Relaxed surfaces of MnFe6Co (P4/mmm)

Miller indices refer to the conventional cell with roughly a = 2.9 Å, c = 11.4 Å. A slab's termination, or an adsorbate's site, needn't be the most stable one. Unless it was free, the lattice is the bulk crystal's, which may come from another functional.

A (001) slab (2 Co, 12 Fe and 2 Mn atoms, net moment 0.5 μB), relaxed in r2SCAN with the first 10 atoms held:
16
Lattice="2.8542 0 0 0 2.8542 0 0 0 35.9449" pbc="T T F"
Co 0 0 11.412
Fe 1.427 1.427 12.803
Fe 0 0 14.27
Fe 1.427 1.427 15.677
Mn 0 0 17.222
Fe 1.427 1.427 18.723
Fe 0 0 20.144
Fe 1.427 1.427 21.599
Co 0 0 22.995
Fe 1.427 1.427 24.386
Fe 1.427 1.427 7.191
Fe 0 0 8.54
Fe 1.427 1.427 10.025
Fe 0 0 25.842
Fe 1.427 1.427 27.27
Mn 0 0 28.895

A (001) slab (2 Co, 12 Fe and 2 Mn atoms, net moment 2.1 μB), relaxed in r2SCAN with the first 10 atoms held:
16
Lattice="2.8542 0 0 0 2.8542 0 0 0 35.902" pbc="T T F"
Fe 1.427 1.427 11.517
Co 0 0 12.913
Fe 1.427 1.427 14.304
Fe 0 0 15.772
Fe 1.427 1.427 17.179
Mn 0 0 18.723
Fe 1.427 1.427 20.225
Fe 0 0 21.645
Fe 1.427 1.427 23.1
Co 0 0 24.496
Mn 0 0 7.078
Fe 1.427 1.427 8.662
Fe 0 0 10.054
Fe 1.427 1.427 25.88
Fe 0 0 27.366
Fe 1.427 1.427 28.715

A (110) slab (12 Co, 72 Fe and 12 Mn atoms), relaxed in r2SCAN:
96
Lattice="4.0365 0 0 0 23.1664 0 0 0 24.3713" pbc="T T F"
Mn 0 0.034 7.009
Mn 0 11.617 7.009
Fe 0 8.578 7.142
Fe 0 20.161 7.142
Fe 2.018 1.638 7.153
Fe 0 2.986 7.152
Fe 2.018 4.419 7.189
Fe 2.018 7.146 7.209
Fe 2.018 9.941 7.161
Fe 2.018 13.222 7.153
Fe 0 14.569 7.152
Fe 2.018 16.003 7.189
Fe 2.018 18.729 7.209
Fe 2.018 21.525 7.161
Co 0 5.785 7.266
Co 0 17.369 7.266
Mn 2.018 0.021 9.085
Fe 0 1.528 9.112
Fe 0 10.058 9.095
Mn 2.018 11.604 9.085
Fe 0 13.111 9.112
Fe 0 21.641 9.095
Fe 2.018 2.943 9.157
Fe 0 4.387 9.186
Co 2.018 5.787 9.2
Fe 0 7.188 9.185
Fe 2.018 8.651 9.168
Fe 2.018 14.526 9.157
Fe 0 15.97 9.186
Co 2.018 17.37 9.2
Fe 0 18.771 9.185
Fe 2.018 20.234 9.168
Mn 0 0.01 11.148
Mn 0 11.593 11.148
Fe 2.018 1.493 11.171
Fe 0 2.907 11.175
Fe 2.018 4.379 11.197
Co 0 5.79 11.194
Fe 2.018 7.199 11.195
Fe 0 8.678 11.18
Fe 2.018 10.077 11.168
Fe 2.018 13.076 11.171
Fe 0 14.49 11.175
Fe 2.018 15.962 11.197
Co 0 17.373 11.194
Fe 2.018 18.782 11.195
Fe 0 20.261 11.18
Fe 2.018 21.66 11.168
Mn 2.018 0.01 13.224
Fe 0 1.493 13.2
Fe 2.018 2.907 13.196
Fe 0 4.379 13.174
Co 2.018 5.79 13.178
Fe 0 7.199 13.177
Fe 2.018 8.678 13.191
Fe 0 10.077 13.204
Mn 2.018 11.593 13.224
Fe 0 13.076 13.2
Fe 2.018 14.49 13.196
Fe 0 15.962 13.174
Co 2.018 17.373 13.178
Fe 0 18.782 13.177
Fe 2.018 20.261 13.191
Fe 0 21.66 13.204
Fe 0 2.943 15.214
Fe 2.018 4.387 15.185
Co 0 5.787 15.171
Fe 2.018 7.188 15.186
Fe 0 8.651 15.204
Fe 0 14.526 15.214
Fe 2.018 15.97 15.185
Co 0 17.37 15.171
Fe 2.018 18.771 15.186
Fe 0 20.234 15.204
Mn 0 0.021 15.286
Fe 2.018 1.528 15.26
Fe 2.018 10.058 15.276
Mn 0 11.604 15.286
Fe 2.018 13.111 15.26
Fe 2.018 21.641 15.276
Co 2.018 5.785 17.105
Co 2.018 17.369 17.105
Fe 0 1.638 17.219
Fe 2.018 2.986 17.22
Fe 0 4.419 17.182
Fe 0 7.146 17.162
Fe 2.018 8.578 17.229
Fe 0 9.941 17.211
Fe 0 13.222 17.219
Fe 2.018 14.569 17.22
Fe 0 16.003 17.182
Fe 0 18.729 17.162
Fe 2.018 20.161 17.229
Fe 0 21.525 17.211
Mn 2.018 0.034 17.363
Mn 2.018 11.617 17.363

A (104) slab (12 Co, 72 Fe and 12 Mn atoms), relaxed in r2SCAN:
96
Lattice="2.8542 0 0 0 32.528 0 0 0 24.5493" pbc="T T F"
Mn 0 5.971 6.943
Mn 0 22.235 6.943
Fe 1.427 3.782 7.025
Fe 1.427 20.046 7.025
Fe 0 1.808 7.21
Fe 1.427 16.05 7.246
Fe 0 18.072 7.21
Fe 1.427 32.314 7.246
Fe 1.427 8.19 7.303
Fe 0 10.162 7.255
Fe 1.427 12.179 7.341
Fe 1.427 24.454 7.303
Fe 0 26.426 7.255
Fe 1.427 28.443 7.341
Co 0 14.125 7.377
Co 0 30.389 7.377
Mn 0 4.052 9.098
Fe 1.427 6.17 9.12
Mn 0 20.316 9.098
Fe 1.427 22.434 9.12
Fe 1.427 1.926 9.16
Fe 0 8.15 9.25
Fe 1.427 18.19 9.16
Fe 0 24.414 9.25
Fe 1.427 10.179 9.307
Co 0 12.147 9.318
Fe 1.427 14.134 9.3
Fe 0 16.182 9.268
Fe 1.427 26.443 9.307
Co 0 28.411 9.318
Fe 1.427 30.398 9.3
Fe 0 32.446 9.268
Mn 0 2.03 11.242
Fe 1.427 4.095 11.192
Fe 0 6.107 11.181
Mn 0 18.294 11.242
Fe 1.427 20.359 11.192
Fe 0 22.371 11.181
Fe 1.427 8.147 11.28
Co 0 10.144 11.298
Fe 1.427 12.139 11.321
Fe 1.427 16.194 11.267
Fe 1.427 24.411 11.28
Co 0 26.408 11.298
Fe 1.427 28.403 11.321
Fe 1.427 32.458 11.267
Fe 0 14.186 11.351
Fe 0 30.45 11.351
Fe 0 4.091 13.217
Fe 1.427 6.125 13.224
Fe 0 20.355 13.217
Fe 1.427 22.389 13.224
Fe 1.427 2.083 13.288
Co 0 8.118 13.258
Fe 1.427 10.115 13.284
Fe 1.427 18.347 13.288
Co 0 24.382 13.258
Fe 1.427 26.379 13.284
Mn 0 0.009 13.351
Fe 0 12.157 13.363
Fe 1.427 14.166 13.356
Mn 0 16.273 13.351
Fe 0 28.421 13.363
Fe 1.427 30.43 13.356
Co 0 6.116 15.227
Co 0 22.38 15.227
Fe 0 2.087 15.305
Fe 1.427 4.126 15.259
Fe 1.427 8.096 15.25
Fe 0 10.123 15.325
Fe 0 18.351 15.305
Fe 1.427 20.39 15.259
Fe 1.427 24.36 15.25
Fe 0 26.387 15.325
Fe 1.427 0.069 15.423
Fe 1.427 12.127 15.398
Fe 1.427 16.333 15.423
Fe 1.427 28.391 15.398
Mn 0 14.232 15.454
Mn 0 30.496 15.454
Co 0 4.15 17.187
Fe 1.427 6.093 17.203
Co 0 20.414 17.187
Fe 1.427 22.357 17.203
Fe 1.427 2.212 17.309
Fe 0 8.092 17.286
Fe 1.427 10.07 17.284
Fe 1.427 18.476 17.309
Fe 0 24.356 17.286
Fe 1.427 26.334 17.284
Fe 0 0.181 17.409
Fe 0 16.445 17.409
Mn 0 12.256 17.533
Fe 1.427 14.482 17.477
Mn 0 28.52 17.533
Fe 1.427 30.746 17.477

A (100) slab (8 Co, 48 Fe and 8 Mn atoms), relaxed in r2SCAN with the first 32 atoms held:
64
Lattice="2.8542 0 0 0 23.1664 0 0 0 24.2699" pbc="T T F"
Fe 1.427 1.518 9.994
Fe 1.427 4.393 9.994
Fe 1.427 7.181 9.994
Fe 1.427 10.055 9.994
Fe 1.427 13.101 9.994
Fe 1.427 15.977 9.994
Fe 1.427 18.764 9.994
Fe 1.427 21.639 9.994
Mn 0 0.017 11.421
Fe 0 2.939 11.421
Co 0 5.79 11.421
Fe 0 8.649 11.421
Mn 0 11.6 11.421
Fe 0 14.522 11.421
Co 0 17.373 11.421
Fe 0 20.232 11.421
Fe 1.427 1.518 12.848
Fe 1.427 4.393 12.848
Fe 1.427 7.181 12.848
Fe 1.427 10.055 12.848
Fe 1.427 13.101 12.848
Fe 1.427 15.977 12.848
Fe 1.427 18.764 12.848
Fe 1.427 21.639 12.848
Mn 0 0.017 14.276
Fe 0 2.939 14.276
Co 0 5.79 14.276
Fe 0 8.649 14.276
Mn 0 11.6 14.276
Fe 0 14.522 14.276
Co 0 17.373 14.276
Fe 0 20.232 14.276
Fe 1.427 1.714 7.092
Fe 1.427 9.99 7.149
Fe 1.427 13.297 7.092
Fe 1.427 21.574 7.149
Fe 1.427 4.328 7.174
Fe 1.427 7.195 7.223
Fe 1.427 15.911 7.174
Fe 1.427 18.778 7.223
Mn 0 0.029 8.487
Co 0 5.781 8.542
Fe 0 8.652 8.54
Mn 0 11.612 8.487
Co 0 17.364 8.542
Fe 0 20.235 8.54
Fe 0 2.947 8.558
Fe 0 14.53 8.558
Fe 1.427 4.401 15.73
Fe 1.427 7.179 15.722
Fe 1.427 10.047 15.743
Fe 1.427 15.984 15.73
Fe 1.427 18.762 15.722
Fe 1.427 21.63 15.743
Fe 1.427 1.525 15.765
Fe 1.427 13.108 15.765
Co 0 5.808 17.018
Co 0 17.391 17.018
Fe 0 2.908 17.075
Fe 0 8.696 17.092
Fe 0 14.491 17.075
Fe 0 20.28 17.092
Mn 0 11.568 17.267
Mn 0 23.151 17.267

A (103) slab (10 Co, 60 Fe and 10 Mn atoms), relaxed in r2SCAN with the first 30 atoms held:
80
Lattice="2.8542 0 0 0 28.8091 0 0 0 25.4529" pbc="T T F"
Fe 1.427 10.016 10.506
Fe 1.427 24.421 10.506
Co 0 8.049 10.827
Co 0 22.454 10.827
Fe 1.427 6.078 11.144
Fe 1.427 20.483 11.144
Fe 0 4.06 11.427
Fe 0 18.464 11.427
Fe 1.427 2.069 11.73
Fe 1.427 16.474 11.73
Mn 0 0.013 11.985
Mn 0 14.418 11.985
Fe 1.427 12.328 12.215
Fe 1.427 26.732 12.215
Fe 0 10.348 12.526
Fe 0 24.753 12.526
Fe 1.427 8.319 12.801
Fe 1.427 22.724 12.801
Co 0 6.352 13.122
Co 0 20.757 13.122
Fe 1.427 4.381 13.44
Fe 1.427 18.786 13.44
Fe 0 2.363 13.723
Fe 0 16.768 13.723
Fe 1.427 0.372 14.026
Fe 1.427 14.777 14.026
Mn 0 12.721 14.281
Mn 0 27.126 14.281
Fe 1.427 10.631 14.51
Fe 1.427 25.035 14.51
Mn 0 3.466 7.3
Fe 1.427 5.729 7.282
Mn 0 17.87 7.3
Fe 1.427 20.133 7.282
Fe 1.427 1.273 7.621
Fe 1.427 15.677 7.621
Fe 0 13.716 8
Fe 0 28.12 8
Fe 1.427 11.693 8.255
Fe 1.427 26.097 8.255
Co 0 9.774 8.602
Co 0 24.178 8.602
Fe 1.427 7.813 8.818
Fe 1.427 22.218 8.818
Fe 0 5.787 9.15
Fe 0 20.192 9.15
Fe 1.427 3.81 9.431
Fe 1.427 18.214 9.431
Mn 0 1.736 9.656
Mn 0 16.14 9.656
Fe 1.427 14.037 9.928
Fe 1.427 28.442 9.928
Fe 0 12.051 10.237
Fe 0 26.456 10.237
Fe 0 8.65 14.833
Fe 0 23.054 14.833
Fe 1.427 6.628 15.094
Fe 1.427 21.033 15.094
Co 0 4.666 15.403
Co 0 19.071 15.403
Fe 1.427 2.702 15.721
Fe 1.427 17.107 15.721
Fe 0 0.678 15.988
Fe 0 15.082 15.988
Fe 1.427 13.084 16.33
Fe 1.427 27.489 16.33
Mn 0 11.002 16.653
Mn 0 25.406 16.653
Fe 1.427 8.845 16.798
Fe 1.427 23.25 16.798
Fe 0 6.911 17.104
Fe 0 21.316 17.104
Fe 1.427 4.924 17.359
Fe 1.427 19.329 17.359
Co 0 2.981 17.62
Co 0 17.386 17.62
Fe 1.427 1.042 17.951
Fe 1.427 15.447 17.951
Fe 0 13.439 18.191
Fe 0 27.843 18.191

A (102) slab (8 Co, 48 Fe and 8 Mn atoms), relaxed in r2SCAN:
64
Lattice="2.8542 0 0 0 25.8269 0 0 0 24.557" pbc="T T F"
Fe 0 10.305 7.275
Fe 0 23.218 7.275
Fe 1.427 2.333 7.896
Fe 1.427 8.366 7.879
Fe 1.427 15.246 7.896
Fe 1.427 21.28 7.879
Mn 0 0.063 8.219
Mn 0 12.977 8.219
Co 0 6.52 8.541
Co 0 19.433 8.541
Fe 1.427 10.962 9.039
Fe 1.427 23.875 9.039
Fe 1.427 4.615 9.059
Fe 1.427 17.529 9.059
Fe 0 2.67 9.733
Fe 0 15.584 9.733
Fe 0 9.063 9.762
Fe 0 21.976 9.762
Fe 1.427 0.733 10.299
Fe 1.427 13.646 10.299
Fe 1.427 7.092 10.374
Fe 1.427 20.006 10.374
Co 0 5.195 10.997
Mn 0 11.684 11
Co 0 18.108 10.997
Mn 0 24.597 11
Fe 1.427 3.313 11.655
Fe 1.427 9.671 11.65
Fe 1.427 16.227 11.655
Fe 1.427 22.584 11.65
Fe 0 1.348 12.218
Fe 0 14.262 12.218
Fe 0 7.774 12.319
Fe 0 20.688 12.319
Fe 1.427 5.815 12.887
Fe 1.427 12.355 12.942
Fe 1.427 18.728 12.887
Fe 1.427 25.268 12.942
Co 0 3.929 13.545
Co 0 16.843 13.545
Mn 0 10.384 13.612
Mn 0 23.297 13.612
Fe 1.427 2.029 14.155
Fe 1.427 8.372 14.249
Fe 1.427 14.943 14.155
Fe 1.427 21.286 14.249
Fe 0 0.079 14.812
Fe 0 6.457 14.825
Fe 0 12.993 14.812
Fe 0 19.37 14.825
Fe 1.427 4.51 15.465
Fe 1.427 17.423 15.465
Fe 1.427 11.072 15.567
Fe 1.427 23.985 15.567
Co 0 2.619 15.985
Co 0 15.533 15.985
Mn 0 9.056 16.33
Mn 0 21.969 16.33
Fe 1.427 0.791 16.675
Fe 1.427 6.897 16.654
Fe 1.427 13.705 16.675
Fe 1.427 19.811 16.654
Fe 0 11.792 17.316
Fe 0 24.705 17.316

A (101) slab (8 Co, 48 Fe and 8 Mn atoms), relaxed in r2SCAN with the first 24 atoms held:
64
Lattice="2.8542 0 0 0 23.8593 0 0 0 25.0451" pbc="T T F"
Mn 0 11.263 10.617
Mn 0 23.193 10.617
Fe 1.427 6.631 10.946
Fe 1.427 18.56 10.946
Fe 0 2.17 11.317
Fe 0 14.1 11.317
Fe 1.427 9.422 11.634
Fe 1.427 21.352 11.634
Co 0 4.939 11.999
Co 0 16.868 11.999
Fe 1.427 0.45 12.362
Fe 1.427 12.379 12.362
Fe 0 7.714 12.683
Fe 0 19.644 12.683
Fe 1.427 3.242 13.05
Fe 1.427 15.171 13.05
Mn 0 10.58 13.389
Mn 0 22.51 13.389
Fe 1.427 5.948 13.717
Fe 1.427 17.878 13.717
Fe 0 1.488 14.088
Fe 0 13.417 14.088
Fe 1.427 8.739 14.405
Fe 1.427 20.669 14.405
Fe 0 9.146 7.219
Fe 0 21.075 7.219
Fe 1.427 4.635 7.614
Fe 1.427 16.565 7.614
Mn 0 0.031 7.721
Mn 0 11.961 7.721
Fe 1.427 7.323 8.168
Fe 1.427 19.253 8.168
Fe 0 2.827 8.518
Fe 0 14.756 8.518
Fe 1.427 10.111 8.843
Fe 1.427 22.041 8.843
Co 0 5.617 9.234
Co 0 17.546 9.234
Fe 1.427 1.148 9.557
Fe 1.427 13.077 9.557
Fe 0 8.396 9.91
Fe 0 20.326 9.91
Fe 1.427 3.911 10.292
Fe 1.427 15.841 10.292
Co 0 4.284 14.749
Co 0 16.214 14.749
Fe 1.427 11.7 15.253
Fe 1.427 23.63 15.253
Fe 0 7.021 15.469
Fe 0 18.951 15.469
Fe 1.427 2.602 15.777
Fe 1.427 14.532 15.777
Mn 0 9.752 16.188
Mn 0 21.681 16.188
Fe 1.427 5.267 16.505
Fe 1.427 17.196 16.505
Fe 0 0.988 16.952
Fe 0 12.918 16.952
Fe 1.427 7.917 17.167
Fe 1.427 19.847 17.167
Co 0 3.554 17.407
Co 0 15.484 17.407
Fe 1.427 11.088 17.711
Fe 1.427 23.018 17.711

A (111) slab (12 Co, 72 Fe and 12 Mn atoms), relaxed in r2SCAN with the first 36 atoms held:
96
Lattice="4.0365 0 0 0 23.5154 0 0 0 25.9521" pbc="T T F"
Mn 2.018 11.081 10.859
Mn 0 22.839 10.859
Fe 2.018 0.803 11.117
Fe 0 12.56 11.117
Fe 0 2.202 11.36
Fe 2.018 13.96 11.36
Fe 2.018 3.635 11.61
Fe 0 15.393 11.61
Co 0 5.011 11.85
Co 2.018 16.768 11.85
Fe 2.018 6.381 12.089
Fe 0 18.139 12.089
Fe 0 7.827 12.341
Fe 2.018 19.585 12.341
Fe 2.018 9.213 12.582
Fe 0 20.971 12.582
Mn 0 10.735 12.847
Mn 2.018 22.492 12.847
Fe 0 0.456 13.105
Fe 2.018 12.214 13.105
Fe 2.018 1.856 13.349
Fe 0 13.613 13.349
Fe 0 3.289 13.598
Fe 2.018 15.047 13.598
Co 2.018 4.664 13.838
Co 0 16.422 13.838
Fe 0 6.035 14.077
Fe 2.018 17.793 14.077
Fe 2.018 7.481 14.329
Fe 0 19.239 14.329
Fe 0 8.867 14.57
Fe 2.018 20.624 14.57
Mn 2.018 10.388 14.835
Mn 0 22.146 14.835
Fe 2.018 0.11 15.093
Fe 0 11.867 15.093
Fe 2.018 1.666 7.21
Fe 0 13.424 7.21
Fe 0 3.035 7.362
Fe 2.018 14.793 7.362
Fe 2.018 4.385 7.692
Fe 0 16.142 7.692
Co 0 5.713 7.995
Co 2.018 17.471 7.995
Fe 2.018 7.056 8.151
Fe 0 18.814 8.151
Fe 0 8.499 8.366
Fe 2.018 20.256 8.366
Fe 2.018 9.828 8.59
Fe 0 21.586 8.59
Mn 0 11.387 8.846
Mn 2.018 23.144 8.846
Fe 0 1.169 8.94
Fe 2.018 12.927 8.94
Fe 2.018 2.55 9.373
Fe 0 14.308 9.373
Fe 0 3.99 9.645
Fe 2.018 15.747 9.645
Co 2.018 5.361 9.887
Co 0 17.119 9.887
Fe 0 6.744 10.117
Fe 2.018 18.501 10.117
Fe 2.018 8.178 10.348
Fe 0 19.936 10.348
Fe 0 9.554 10.592
Fe 2.018 21.311 10.592
Fe 0 1.505 15.344
Fe 2.018 13.263 15.344
Fe 2.018 2.931 15.578
Fe 0 14.689 15.578
Co 0 4.299 15.808
Co 2.018 16.057 15.808
Fe 2.018 5.683 16.052
Fe 0 17.44 16.052
Fe 0 7.108 16.293
Fe 2.018 18.866 16.293
Fe 2.018 8.507 16.595
Fe 0 20.264 16.595
Mn 0 10.093 16.922
Mn 2.018 21.851 16.922
Fe 2.018 11.609 17.05
Fe 0 23.366 17.05
Fe 2.018 1.173 17.34
Fe 0 12.931 17.34
Fe 0 2.595 17.556
Fe 2.018 14.353 17.556
Co 2.018 3.964 17.705
Co 0 15.721 17.705
Fe 0 5.296 17.988
Fe 2.018 17.053 17.988
Fe 2.018 6.698 18.296
Fe 0 18.456 18.296
Fe 0 8.045 18.452
Fe 2.018 19.803 18.452
Mn 2.018 9.71 18.856
Mn 0 21.467 18.856

A (203) slab (8 Co, 48 Fe and 8 Mn atoms, net moment 0.3 μB), relaxed in r2SCAN with the first 24 atoms held:
64
Lattice="2.8542 0 0 0 24.6982 0 0 0 24.8523" pbc="T T F"
Fe 0 0.777 10.515
Fe 1.427 5.251 10.647
Mn 0 9.891 10.84
Fe 1.427 14.491 11.019
Fe 0 18.977 11.156
Fe 1.427 23.648 11.361
Co 0 3.451 11.503
Fe 1.427 7.947 11.644
Fe 0 12.632 11.853
Fe 1.427 17.105 11.986
Mn 0 21.745 12.179
Fe 1.427 1.647 12.358
Fe 0 6.133 12.494
Fe 1.427 10.804 12.7
Co 0 15.306 12.842
Fe 1.427 19.802 12.982
Fe 0 24.486 13.192
Fe 1.427 4.262 13.324
Mn 0 8.901 13.518
Fe 1.427 13.501 13.696
Fe 0 17.987 13.833
Fe 1.427 22.659 14.038
Co 0 2.462 14.18
Fe 1.427 6.958 14.321
Fe 0 8.137 7.272
Fe 1.427 13.145 7.383
Co 0 17.384 7.617
Fe 1.427 21.814 7.684
Fe 0 1.947 7.894
Mn 0 10.911 7.959
Fe 1.427 6.243 8.053
Fe 1.427 15.542 8.305
Fe 0 19.942 8.389
Fe 1.427 0.028 8.616
Co 0 4.427 8.858
Fe 1.427 8.977 8.956
Fe 0 13.655 9.184
Fe 1.427 18.102 9.335
Mn 0 22.76 9.485
Fe 1.427 2.642 9.703
Fe 0 7.139 9.832
Fe 1.427 11.793 9.972
Co 0 16.285 10.178
Fe 1.427 20.773 10.288
Fe 0 11.638 14.529
Fe 1.427 16.134 14.646
Mn 0 20.754 14.908
Fe 1.427 0.662 15.018
Fe 0 5.124 15.161
Fe 1.427 9.796 15.412
Co 0 14.324 15.509
Fe 1.427 18.797 15.681
Fe 0 23.475 15.856
Fe 1.427 3.246 16.033
Mn 0 7.847 16.336
Fe 1.427 12.508 16.367
Fe 0 17.02 16.554
Co 0 1.394 16.787
Fe 1.427 21.767 16.81
Fe 1.427 5.753 16.933
Fe 0 10.628 17.126
Fe 1.427 15.104 17.227
Mn 0 19.66 17.616
Fe 1.427 24.307 17.599

A (201) slab (8 Co, 48 Fe and 8 Mn atoms, net moment 0.3 μB), relaxed in r2SCAN with the first 24 atoms held:
64
Lattice="2.8542 0 0 0 23.3415 0 0 0 25.4412" pbc="T T F"
Fe 1.427 0.983 10.697
Fe 0 14.064 10.871
Fe 1.427 3.837 11.048
Co 0 16.893 11.219
Fe 1.427 6.603 11.389
Fe 0 19.731 11.569
Fe 1.427 9.456 11.741
Mn 0 22.66 11.93
Fe 1.427 12.479 12.113
Fe 0 2.219 12.287
Fe 1.427 15.333 12.465
Co 0 5.048 12.636
Fe 1.427 18.1 12.806
Fe 0 7.886 12.985
Fe 1.427 20.953 13.157
Mn 0 10.815 13.346
Fe 1.427 0.634 13.53
Fe 0 13.715 13.703
Fe 1.427 3.488 13.881
Co 0 16.544 14.052
Fe 1.427 6.254 14.222
Fe 0 19.382 14.402
Fe 1.427 9.107 14.574
Mn 0 22.311 14.762
Fe 1.427 18.803 7.274
Fe 0 8.657 7.381
Mn 0 11.5 7.545
Fe 1.427 21.585 7.5
Fe 1.427 1.488 7.86
Fe 0 14.452 8.086
Fe 1.427 4.167 8.26
Co 0 17.267 8.424
Fe 1.427 6.954 8.536
Fe 0 20.1 8.73
Fe 1.427 9.806 8.883
Mn 0 23.021 9.029
Fe 1.427 12.866 9.199
Fe 0 2.576 9.437
Fe 1.427 15.682 9.629
Co 0 5.387 9.783
Fe 1.427 18.445 9.983
Fe 0 8.231 10.147
Fe 1.427 21.316 10.329
Mn 0 11.183 10.49
Fe 1.427 12.102 14.945
Fe 0 1.843 15.104
Fe 1.427 15.005 15.285
Co 0 4.712 15.447
Fe 1.427 17.76 15.64
Fe 0 7.534 15.839
Fe 1.427 20.591 16.035
Mn 0 10.431 16.247
Fe 1.427 0.272 16.427
Fe 0 13.368 16.533
Fe 1.427 3.128 16.686
Co 0 16.189 16.852
Fe 1.427 5.885 17.066
Fe 0 19.03 17.189
Fe 1.427 8.663 17.39
Mn 0 21.9 17.725
Fe 1.427 11.929 17.781
Fe 0 1.528 17.864
Fe 1.427 14.648 18.009
Co 0 4.288 18.165
